Relaxed surfaces of WHf3C4 (Cmmm)

Miller indices refer to the conventional cell with roughly a = 9.1 Å, b = 6.5 Å, c = 3.2 Å. A slab's termination, or an adsorbate's site, needn't be the most stable one. Unless it was free, the lattice is the bulk crystal's, which may come from another functional.

A (021) slab with H added as an adsorbate (16 C, 1 H, 12 Hf and 4 W atoms), relaxed in RPBE with the first 16 atoms held:
33
Lattice="6.489 0 0 0.0171 6.489 0 0 0 21.9868" pbc="T T F"
C 3.308 3.3 6.303
C 6.443 3.303 6.278
C 3.32 6.434 6.278
C 6.452 6.435 6.268
Hf 1.64 1.636 6.375
Hf 4.875 1.627 6.355
Hf 1.64 4.87 6.355
W 4.872 4.859 6.532
C 4.861 4.848 8.524
Hf 0.034 0.034 8.636
Hf 3.242 0.031 8.629
C 1.668 1.664 8.588
C 4.853 1.66 8.56
Hf 0.04 3.242 8.629
C 1.673 4.849 8.56
W 3.231 3.222 8.677
W 1.671 1.666 10.809
Hf 4.869 1.657 10.846
Hf 1.669 4.863 10.846
Hf 4.876 4.865 10.844
C 3.248 0.035 10.922
C 0.043 3.248 10.923
C 3.243 3.234 10.898
C 0.051 0.05 10.95
W 0.098 0.095 12.938
Hf 3.249 0.04 13.097
Hf 0.051 3.247 13.101
Hf 3.232 3.221 13.082
C 1.609 1.601 13.2
C 4.973 1.591 13.207
C 1.608 4.965 13.206
C 4.962 4.942 13.304
H 4.754 4.838 14.409

A (021) slab with N added as an adsorbate (16 C, 12 Hf, 1 N and 4 W atoms), relaxed in RPBE with the first 16 atoms held:
33
Lattice="6.489 0 0 0.0171 6.489 0 0 0 21.9868" pbc="T T F"
C 3.308 3.3 6.303
C 6.443 3.303 6.278
C 3.32 6.434 6.278
C 6.452 6.435 6.268
Hf 1.64 1.636 6.375
Hf 4.875 1.627 6.355
Hf 1.64 4.87 6.355
W 4.872 4.859 6.532
C 4.861 4.848 8.524
Hf 0.034 0.034 8.636
Hf 3.242 0.031 8.629
C 1.668 1.664 8.588
C 4.853 1.66 8.56
Hf 0.04 3.242 8.629
C 1.673 4.849 8.56
W 3.231 3.222 8.677
W 1.671 1.679 10.779
C 0.062 0.076 10.943
C 3.243 0.051 10.913
Hf 4.89 1.649 10.86
C 0.05 3.23 10.919
C 3.253 3.248 10.875
Hf 1.652 4.885 10.874
Hf 4.901 4.873 10.867
W 0.079 0.105 13.009
Hf 3.223 0.052 13.111
Hf 3.206 3.223 13.06
C 1.572 1.584 13.203
C 4.951 1.589 13.211
Hf 0.025 3.248 13.172
C 1.675 4.937 13.155
C 4.877 4.896 13.286
N 5.775 5.105 14.292

A (021) slab with N added as an adsorbate (16 C, 12 Hf, 1 N and 4 W atoms), relaxed in RPBE with the first 16 atoms held:
33
Lattice="6.489 0 0 0.0171 6.489 0 0 0 21.9868" pbc="T T F"
C 3.308 3.3 6.303
C 6.443 3.303 6.278
C 3.32 6.434 6.278
C 6.452 6.435 6.268
Hf 1.64 1.636 6.375
Hf 4.875 1.627 6.355
Hf 1.64 4.87 6.355
W 4.872 4.859 6.532
C 4.861 4.848 8.524
Hf 0.034 0.034 8.636
Hf 3.242 0.031 8.629
C 1.668 1.664 8.588
C 4.853 1.66 8.56
Hf 0.04 3.242 8.629
C 1.673 4.849 8.56
W 3.231 3.222 8.677
W 1.673 1.669 10.712
Hf 4.884 4.871 10.826
C 3.243 0.063 10.935
Hf 4.882 1.666 10.886
C 0.072 3.243 10.935
C 3.245 3.236 10.913
Hf 1.679 4.878 10.886
C 0.078 0.078 10.959
W 0.019 0.019 12.992
Hf 3.334 0.032 13.157
C 4.954 1.616 13.195
Hf 0.04 3.334 13.157
Hf 3.36 3.351 13.16
C 1.629 4.95 13.195
C 4.961 4.948 13.226
C 1.338 1.335 13.879
N 2.094 2.086 14.54

A (021) slab (16 C, 12 Hf and 4 W atoms), relaxed in RPBE with the first 16 atoms held:
32
Lattice="6.489 0 0 0.0171 6.489 0 0 0 21.9868" pbc="T T F"
C 3.308 3.3 6.303
C 6.443 3.303 6.278
C 3.32 6.434 6.278
C 6.452 6.435 6.268
Hf 1.64 1.636 6.375
Hf 4.875 1.627 6.355
Hf 1.64 4.87 6.355
W 4.872 4.859 6.532
C 4.861 4.848 8.524
Hf 0.034 0.034 8.636
Hf 3.242 0.031 8.629
C 1.668 1.664 8.588
C 4.853 1.66 8.56
Hf 0.04 3.242 8.629
C 1.673 4.849 8.56
W 3.231 3.222 8.677
W 1.68 1.675 10.81
Hf 4.88 4.867 10.85
C 3.239 0.048 10.929
Hf 4.871 1.659 10.856
C 0.057 3.239 10.929
C 3.243 3.234 10.904
Hf 1.672 4.866 10.856
C 0.052 0.052 10.962
W 0.042 0.042 12.954
Hf 3.273 0.026 13.134
Hf 0.035 3.273 13.134
Hf 3.272 3.263 13.11
C 1.6 1.596 13.185
C 4.958 1.594 13.207
C 4.961 4.948 13.221
C 1.607 4.954 13.207
